Relaxed surfaces of Mg3MoO6 (R3)

Miller indices refer to the conventional cell with roughly a = 5.2 Å, c = 14.0 Å. A slab's termination, or an adsorbate's site, needn't be the most stable one. Unless it was free, the lattice is the bulk crystal's, which may come from another functional.

A (0001) slab (6 Mg, 2 Mo and 12 O atoms), relaxed in r2SCAN with the first 8 atoms held:
20
Lattice="5.1254 0 0 -2.5627 4.4387 0 0 0 23.1635" pbc="T T F"
O 0.94 1.63 10.382
O -1.62 2.81 10.382
O 0.681 4.437 10.382
Mg 0 0 11.273
Mg 0 2.959 11.89
O -0.72 1.309 12.767
O 1.789 3.16 12.767
O -1.069 4.408 12.767
Mg 0 0 7.823
O 1.837 0.131 8.192
O 4.094 1.526 8.192
O 1.757 2.782 8.192
Mg 0 2.959 9.073
Mo 2.563 1.48 9.347
Mg 2.563 1.48 13.502
Mo 0 0 14.154
Mg 0 2.959 14.586
O 3.506 0.14 14.946
O 0.931 1.333 14.946
O 3.251 2.966 14.946

A (0001) slab (6 Mg, 2 Mo and 12 O atoms), relaxed in r2SCAN with the first 10 atoms held:
20
Lattice="5.1254 0 0 -2.5627 4.4387 0 0 0 23.1635" pbc="T T F"
Mg 0 0 6.573
O 1.837 0.131 6.942
O 4.094 1.526 6.942
O 1.757 2.782 6.942
Mg 0 2.959 7.823
Mo 2.563 1.48 8.097
O 0.94 1.63 9.132
O -1.62 2.81 9.132
O 0.681 4.437 9.132
Mg 0 0 10.023
Mg 0 2.959 10.462
O -0.655 1.418 11.593
O 1.662 3.163 11.593
O -1.007 4.297 11.593
Mg 2.563 1.48 12.31
Mo 0 0 13.003
Mg 0 2.959 13.014
O 3.494 0.11 13.721
O 0.911 1.358 13.721
O 3.283 2.971 13.721

A (0001) slab (6 Mg, 2 Mo and 12 O atoms), relaxed in r2SCAN with the first 10 atoms held:
20
Lattice="5.1254 0 0 -2.5627 4.4387 0 0 0 23.1635" pbc="T T F"
O 3.506 0.14 6.968
O 0.931 1.333 6.968
O 3.251 2.966 6.968
Mg 0 2.959 7.328
Mo 0 0 7.76
Mg 2.563 1.48 8.411
O -0.72 1.309 9.147
O 1.789 3.16 9.147
O -1.069 4.408 9.147
Mg 0 2.959 10.023
Mg 0 0 10.654
O 3.268 0.019 11.537
O 0.945 1.599 11.537
O 3.475 2.82 11.537
Mo 2.563 1.48 12.581
Mg 0 2.959 12.835
O 1.841 0.125 13.728
O 4.096 1.532 13.728
O 1.751 2.782 13.728
Mg 0 0 14.087

A (0001) slab with CO added as an adsorbate (1 C, 18 Mg, 6 Mo and 37 O atoms), relaxed in r2SCAN with the first 30 atoms held:
62
Lattice="0 8.8775 0 -7.6881 4.4387 0 0 0 23.1635" pbc="T T F"
O -1.874 2.966 6.968
O -4.182 4.579 6.968
O -6.757 5.771 6.968
O -1.631 5.771 6.968
O -4.437 7.405 6.968
O -6.745 9.018 6.968
O -1.62 9.018 6.968
O -4.194 10.21 6.968
O -7 11.843 6.968
Mg -5.125 2.959 7.328
Mg 0 2.959 7.328
Mg -2.563 7.398 7.328
Mo 0 0 7.76
Mo -2.563 4.439 7.76
Mo -5.125 8.877 7.76
Mg -2.563 1.48 8.411
Mg -5.125 5.918 8.411
Mg 0 5.918 8.411
O -0.72 1.309 9.147
O -3.336 3.16 9.147
O -6.194 4.408 9.147
O -1.069 4.408 9.147
O -3.283 5.748 9.147
O -5.899 7.599 9.147
O -0.774 7.599 9.147
O -3.631 8.847 9.147
O -5.846 10.187 9.147
Mg -5.125 2.959 10.023
Mg 0 2.959 10.023
Mg -2.563 7.398 10.023
Mg -2.559 4.437 10.652
Mg -5.128 8.883 10.652
Mg -0.003 8.875 10.664
O -1.651 2.822 11.537
O -4.416 4.459 11.539
O -6.736 6.049 11.525
O -1.623 6.033 11.548
O -4.223 7.263 11.547
O -6.977 8.896 11.549
O -1.875 8.89 11.521
O -4.182 10.474 11.537
O -6.771 11.684 11.525
Mo -5.135 5.915 12.573
Mo -2.556 10.347 12.578
Mo -7.686 10.367 12.587
Mg -0.003 2.959 12.834
Mg -2.562 7.396 12.84
Mg -5.121 11.826 12.83
O -1.023 1.509 13.705
O -3.373 2.775 13.727
O -5.863 4.55 13.703
O -0.717 4.565 13.734
O -3.603 5.973 13.735
O -0.801 7.236 13.724
O -3.285 8.999 13.73
O -6.155 10.412 13.738
O -5.954 7.197 13.754
Mg -2.564 4.439 14.048
Mg -5.132 8.865 14.051
Mg -0.002 0.001 14.227
C -6.64 5.205 16.18
O -5.869 5.649 16.867

A (0001) slab with CO added as an adsorbate (1 C, 18 Mg, 6 Mo and 37 O atoms), relaxed in r2SCAN with the first 30 atoms held:
62
Lattice="0 8.8775 0 -7.6881 4.4387 0 0 0 23.1635" pbc="T T F"
Mg 0 0 6.573
Mg -2.563 4.439 6.573
Mg -5.125 8.877 6.573
O -1.032 1.526 6.942
O -3.368 2.782 6.942
O -5.851 4.569 6.942
O -0.726 4.569 6.942
O -3.594 5.964 6.942
O -5.931 7.221 6.942
O -0.806 7.221 6.942
O -3.288 9.008 6.942
O -6.157 10.403 6.942
Mg -5.125 2.959 7.823
Mg 0 2.959 7.823
Mg -2.563 7.398 7.823
Mo -2.563 1.48 8.097
Mo -5.125 5.918 8.097
Mo 0 5.918 8.097
O -1.62 2.81 9.132
O -4.445 4.437 9.132
O -6.749 6.069 9.132
O -1.623 6.069 9.132
O -4.183 7.249 9.132
O -7.007 8.876 9.132
O -1.882 8.876 9.132
O -4.186 10.508 9.132
O -6.746 11.687 9.132
Mg 0 0 10.023
Mg -2.563 4.439 10.023
Mg -5.125 8.877 10.023
Mg -5.125 2.959 10.465
Mg 0 2.959 10.462
Mg -2.563 7.398 10.462
O -0.654 1.419 11.595
O -3.463 3.163 11.595
O -6.133 4.297 11.595
O -1.007 4.297 11.594
O -3.216 5.857 11.592
O -6.027 7.601 11.594
O -0.901 7.602 11.593
O -3.57 8.735 11.594
O -5.779 10.295 11.595
Mg -2.563 1.479 12.31
Mg -5.124 5.918 12.307
Mg -7.687 10.358 12.309
Mo 0 -0.001 13.004
Mg -5.125 2.959 13.024
Mo -2.56 4.438 13.002
Mg -7.687 7.397 13.014
Mg -2.563 7.398 13.015
Mo -5.125 8.877 13.004
O -1.841 2.971 13.722
O -4.192 4.552 13.72
O -6.777 5.796 13.724
O -1.651 5.796 13.721
O -4.406 7.408 13.72
O -6.757 8.987 13.721
O -1.631 8.988 13.721
O -4.212 10.234 13.722
O -6.971 11.847 13.719
C -5.513 4.883 16.529
O -5.092 5.891 16.8

A (0001) slab with CO added as an adsorbate (1 C, 18 Mg, 6 Mo and 37 O atoms), relaxed in r2SCAN with the first 30 atoms held:
62
Lattice="0 8.8775 0 -7.6881 4.4387 0 0 0 23.1635" pbc="T T F"
O -1.874 2.966 6.968
O -4.182 4.579 6.968
O -6.757 5.771 6.968
O -1.631 5.771 6.968
O -4.437 7.405 6.968
O -6.745 9.018 6.968
O -1.62 9.018 6.968
O -4.194 10.21 6.968
O -7 11.843 6.968
Mg -5.125 2.959 7.328
Mg 0 2.959 7.328
Mg -2.563 7.398 7.328
Mo 0 0 7.76
Mo -2.563 4.439 7.76
Mo -5.125 8.877 7.76
Mg -2.563 1.48 8.411
Mg -5.125 5.918 8.411
Mg 0 5.918 8.411
O -0.72 1.309 9.147
O -3.336 3.16 9.147
O -6.194 4.408 9.147
O -1.069 4.408 9.147
O -3.283 5.748 9.147
O -5.899 7.599 9.147
O -0.774 7.599 9.147
O -3.631 8.847 9.147
O -5.846 10.187 9.147
Mg -5.125 2.959 10.023
Mg 0 2.959 10.023
Mg -2.563 7.398 10.023
Mg -5.171 8.836 10.63
Mg -7.627 13.268 10.631
Mg -2.544 4.49 10.664
O -1.829 8.807 11.429
O -1.582 6.065 11.53
O -6.978 8.84 11.533
O -4.227 10.527 11.457
O -6.681 11.697 11.53
O -1.615 2.817 11.61
O -4.241 7.271 11.64
O -4.347 4.473 11.668
O -6.934 5.749 11.996
Mo -2.602 10.266 12.284
Mo -7.653 10.398 12.584
Mo -5.004 5.889 12.795
Mg -2.489 7.403 12.837
Mg -5.085 2.966 12.888
Mg -7.622 7.487 12.877
Mg -7.497 4.648 13.741
O -0.736 4.658 13.74
O -0.685 7.376 13.653
O -3.194 9.114 13.662
O -6.05 10.353 13.689
O -3.021 2.81 13.944
O -3.483 6.109 13.93
O -5.939 7.199 13.866
O -5.611 4.486 13.981
Mg -5.035 8.83 14.095
O -1.099 1.703 14.172
Mg -2.426 4.726 14.641
C -1.992 2.479 14.723
O -1.87 3.066 15.809

A (0001) slab (18 Mg, 6 Mo and 36 O atoms), relaxed in HSE06+D4 with the first 30 atoms held:
60
Lattice="0 8.8775 0 -7.6881 4.4387 0 0 0 23.1635" pbc="T T F"
O -1.874 2.966 6.968
O -4.182 4.579 6.968
O -6.757 5.771 6.968
O -1.631 5.771 6.968
O -4.437 7.405 6.968
O -6.745 9.018 6.968
O -1.62 9.018 6.968
O -4.194 10.21 6.968
O -7 11.843 6.968
Mg -5.125 2.959 7.328
Mg 0 2.959 7.328
Mg -2.563 7.398 7.328
Mo 0 0 7.76
Mo -2.563 4.439 7.76
Mo -5.125 8.877 7.76
Mg -2.563 1.48 8.411
Mg -5.125 5.918 8.411
Mg 0 5.918 8.411
O -0.72 1.309 9.147
O -3.336 3.16 9.147
O -6.194 4.408 9.147
O -1.069 4.408 9.147
O -3.283 5.748 9.147
O -5.899 7.599 9.147
O -0.774 7.599 9.147
O -3.631 8.847 9.147
O -5.846 10.187 9.147
Mg -5.125 2.959 10.023
Mg 0 2.959 10.023
Mg -2.563 7.398 10.023
Mg 0 0 10.641
Mg -2.563 4.439 10.641
Mg -5.125 8.877 10.641
O -1.656 2.813 11.518
O -4.424 4.466 11.518
O -6.734 6.037 11.518
O -1.608 6.037 11.518
O -4.219 7.252 11.518
O -6.987 8.905 11.518
O -1.861 8.905 11.518
O -4.171 10.476 11.518
O -6.781 11.691 11.518
Mo -2.563 1.48 12.546
Mo -5.125 5.918 12.546
Mo 0 5.918 12.546
Mg -5.125 2.959 12.813
Mg 0 2.959 12.813
Mg -2.563 7.398 12.813
O -1.039 1.527 13.681
O -3.366 2.776 13.681
O -5.846 4.575 13.681
O -0.721 4.575 13.681
O -3.601 5.966 13.681
O -5.928 7.215 13.681
O -0.803 7.215 13.681
O -3.284 9.013 13.681
O -6.164 10.404 13.681
Mg 0 0 14.017
Mg -2.563 4.439 14.017
Mg -5.125 8.877 14.017

A (0001) slab with CO added as an adsorbate (1 C, 18 Mg, 6 Mo and 37 O atoms), relaxed in HSE06+D4 with the first 30 atoms held:
62
Lattice="0 8.8775 0 -7.6881 4.4387 0 0 0 23.1635" pbc="T T F"
O -1.874 2.966 6.968
O -4.182 4.579 6.968
O -6.757 5.771 6.968
O -1.631 5.771 6.968
O -4.437 7.405 6.968
O -6.745 9.018 6.968
O -1.62 9.018 6.968
O -4.194 10.21 6.968
O -7 11.843 6.968
Mg -5.125 2.959 7.328
Mg 0 2.959 7.328
Mg -2.563 7.398 7.328
Mo 0 0 7.76
Mo -2.563 4.439 7.76
Mo -5.125 8.877 7.76
Mg -2.563 1.48 8.411
Mg -5.125 5.918 8.411
Mg 0 5.918 8.411
O -0.72 1.309 9.147
O -3.336 3.16 9.147
O -6.194 4.408 9.147
O -1.069 4.408 9.147
O -3.283 5.748 9.147
O -5.899 7.599 9.147
O -0.774 7.599 9.147
O -3.631 8.847 9.147
O -5.846 10.187 9.147
Mg -5.125 2.959 10.023
Mg 0 2.959 10.023
Mg -2.563 7.398 10.023
Mg -2.558 4.437 10.638
Mg -5.127 8.882 10.639
Mg -0.003 8.875 10.652
O -1.657 2.816 11.519
O -4.417 4.468 11.52
O -6.727 6.049 11.506
O -1.614 6.032 11.531
O -4.229 7.257 11.531
O -6.98 8.905 11.531
O -1.879 8.899 11.502
O -4.174 10.473 11.52
O -6.777 11.676 11.507
Mo -5.136 5.912 12.538
Mo -2.556 10.348 12.543
Mo -7.686 10.367 12.552
Mg -0.003 2.96 12.814
Mg -2.564 7.395 12.82
Mg -5.121 11.825 12.809
O -1.033 1.505 13.657
O -3.363 2.771 13.68
O -5.862 4.56 13.652
O -0.718 4.576 13.687
O -3.614 5.969 13.69
O -5.946 7.192 13.708
O -0.793 7.231 13.677
O -3.284 9.011 13.684
O -6.165 10.407 13.692
Mg -2.565 4.441 13.978
Mg -5.133 8.864 13.978
Mg 0 0.001 14.157
C -6.722 5.295 16.14
O -6.019 5.797 16.851

A (2-1-16) slab (21 Mg, 7 Mo and 42 O atoms), relaxed in r2SCAN+rVV10 with the first 30 atoms held:
70
Lattice="7.4756 0 0 -3.4978 8.137 0 0 0 25.5334" pbc="T T F"
O 2.425 5.868 10.704
Mg -1.682 4.097 10.843
O 4.992 0.374 10.873
O 3.715 3.363 10.879
Mo 1.992 4.07 10.92
O -1.301 7.508 11.186
Mg 0.474 6.631 11.347
Mg 4.25 6.647 11.301
O 1.213 2.311 11.416
O 0.155 4.67 11.38
O 5.923 2.552 12.41
O 7.212 0.046 12.585
Mg 1.815 0.78 12.55
Mo 5.49 0.753 12.627
O 4.992 5.195 12.58
O 2.197 4.192 12.893
Mg 0.273 3.331 13.008
O 3.653 1.353 13.087
Mg 3.972 3.314 13.054
O 1.213 7.131 13.123
O -1.553 7.372 14.117
O 1.014 1.878 14.286
O -0.263 4.866 14.292
Mo -1.985 5.574 14.334
Mg 1.815 5.601 14.257
O 5.695 0.875 14.6
Mg 3.77 0.014 14.715
O 4.71 3.814 14.83
O 3.653 6.174 14.794
Mg 3.972 8.135 14.761
O 0.307 2.098 7.284
O -1.118 4.318 7.273
O -2.007 6.935 7.47
O 2.506 5.705 7.631
Mg 2.282 2.542 7.674
O 4.161 3.096 7.693
Mg 4.374 5.132 7.74
Mo 6.089 2.523 7.759
O 5.343 0.862 7.86
Mg 0.679 5.142 7.948
O 2.411 1.042 8.949
Mg 2.349 7.245 8.864
O 0.246 6.707 9.119
Mo -1.544 7.27 9.121
O 1.453 3.641 9.159
O 6.247 2.638 9.561
O -2.286 5.556 9.637
O -3.377 7.921 9.605
Mg 0.58 1.666 9.747
Mg 4.143 1.688 9.703
O 3.222 1.448 15.942
Mg 5.297 2.378 15.937
O 1.947 4.052 15.86
O 1.053 6.718 15.951
Mo 1.584 2.253 16.09
O -1.733 5.664 16.322
O 0.606 0.468 16.524
O -0.332 2.85 16.472
Mg 0.003 4.754 16.505
Mg 3.859 4.703 16.659
Mg -2.089 7.149 17.496
O 4.532 3.134 17.589
O 3.281 6.429 17.739
Mo 1.472 6.919 17.721
Mg -0.345 1.57 17.943
O 1.658 2.152 17.969
Mg 3.64 1.543 18.151
O -0.291 7.718 18.161
O 5.512 0.538 18.292
O 0.849 5.39 18.317

A (11-20) slab (15 Mg, 5 Mo and 30 O atoms), relaxed in r2SCAN+rVV10 with the first 16 atoms held:
50
Lattice="5.4531 0 0 0.6579 7.4466 0 0 0 26.8139" pbc="T T F"
O 2.687 7.003 11.591
O 0.515 1.907 11.845
O 4.208 4.64 11.854
O 1.612 4.586 12.404
O 3.335 1.911 12.694
O 5.392 7.184 12.748
Mg 2.771 0.029 13.468
Mo 5.129 1.547 13.468
Mg 3.048 3.718 13.468
Mg 5.544 5.326 13.468
O 5.084 3.28 14.148
O 1.153 0.916 14.41
O 3.57 5.631 14.402
O 4.009 0.863 14.96
O 2.337 3.46 15.305
O 0.937 5.634 15.251
O 3.663 2.163 7.15
O 1.955 5.161 7.395
O 4.891 7.123 7.65
Mg 2.891 6.78 7.797
Mg 2.972 3.751 8.238
Mo 4.752 1.367 8.294
Mg 5.705 5.29 8.285
O 1.074 0.911 8.36
O 5.056 3.31 8.885
O 3.636 5.603 9.375
O 4.068 0.994 9.95
O 2.296 3.436 10.128
O 0.95 5.675 10.115
Mg 5.767 3.753 10.769
Mo 2.737 5.247 10.9
Mg 2.489 1.65 10.971
Mg 6.092 7.381 10.981
Mg 0.416 3.787 15.971
Mo 2.75 5.274 16.034
Mg 0.668 7.426 15.988
Mg 2.562 1.617 16.121
O 2.69 7.017 16.685
O 0.594 1.946 16.842
O 4.229 4.58 16.881
O 1.622 4.619 17.556
O 5.343 7.27 17.848
O 3.283 1.868 18.184
Mo 5.266 1.612 18.441
Mg 5.431 5.358 18.532
Mg 3.148 3.897 18.704
Mg 3.313 7.338 18.659
O 5.158 3.25 19.163
O 3.7 5.619 19.381
O 0.971 0.837 19.498

A (11-20) slab (21 Mg, 7 Mo and 42 O atoms), relaxed in r2SCAN+rVV10 with the first 24 atoms held:
70
Lattice="5.4531 0 0 0.6579 7.4466 0 0 0 31.9274" pbc="T T F"
Mg 2.771 0.029 13.468
Mo 5.129 1.547 13.468
Mg 3.048 3.718 13.468
Mg 5.544 5.326 13.468
O 5.084 3.28 14.148
O 1.153 0.916 14.41
O 3.57 5.631 14.402
O 4.009 0.863 14.96
O 2.337 3.46 15.305
O 0.937 5.634 15.251
Mg 2.489 1.603 16.024
Mg 0.374 3.752 16.024
Mo 2.731 5.27 16.024
Mg 6.103 7.442 16.024
O 2.687 7.003 16.705
O 0.515 1.907 16.958
O 4.208 4.64 16.967
O 1.612 4.586 17.517
O 3.335 1.911 17.808
O 5.392 7.184 17.862
Mg 2.771 0.029 18.581
Mo 5.129 1.547 18.581
Mg 3.048 3.718 18.581
Mg 5.544 5.326 18.581
O 3.668 2.159 7.144
O 1.975 5.163 7.406
O 4.898 7.114 7.652
Mg 2.9 6.786 7.799
Mg 2.987 3.748 8.246
O 1.077 0.921 8.331
Mo 4.756 1.363 8.287
Mg 5.72 5.283 8.285
O 5.055 3.317 8.879
O 3.644 5.611 9.397
O 4.065 0.999 9.942
O 2.299 3.449 10.129
O 0.946 5.675 10.126
Mg 5.764 3.749 10.766
Mo 2.734 5.266 10.911
Mg 2.487 1.658 10.976
Mg 6.071 7.383 10.996
O 2.66 7.065 11.543
O 0.501 1.874 11.809
O 4.199 4.616 11.877
O 1.604 4.571 12.394
O 3.335 1.912 12.718
O 5.365 7.174 12.779
O 5.089 3.283 19.246
O 1.144 0.899 19.504
O 3.57 5.639 19.515
O 4.018 0.873 20.104
O 0.958 5.605 20.349
O 2.374 3.433 20.444
Mg 0.434 3.766 21.075
Mg 0.677 7.404 21.092
Mo 2.766 5.26 21.154
Mg 2.58 1.6 21.26
O 2.695 7.004 21.805
O 0.611 1.932 21.957
O 4.254 4.577 21.99
O 1.639 4.612 22.671
O 5.354 7.258 22.958
O 3.295 1.854 23.312
Mo 5.28 1.596 23.555
Mg 5.446 5.346 23.644
Mg 3.164 3.883 23.825
Mg 3.324 7.323 23.779
O 5.176 3.238 24.272
O 3.716 5.604 24.498
O 0.981 0.82 24.615
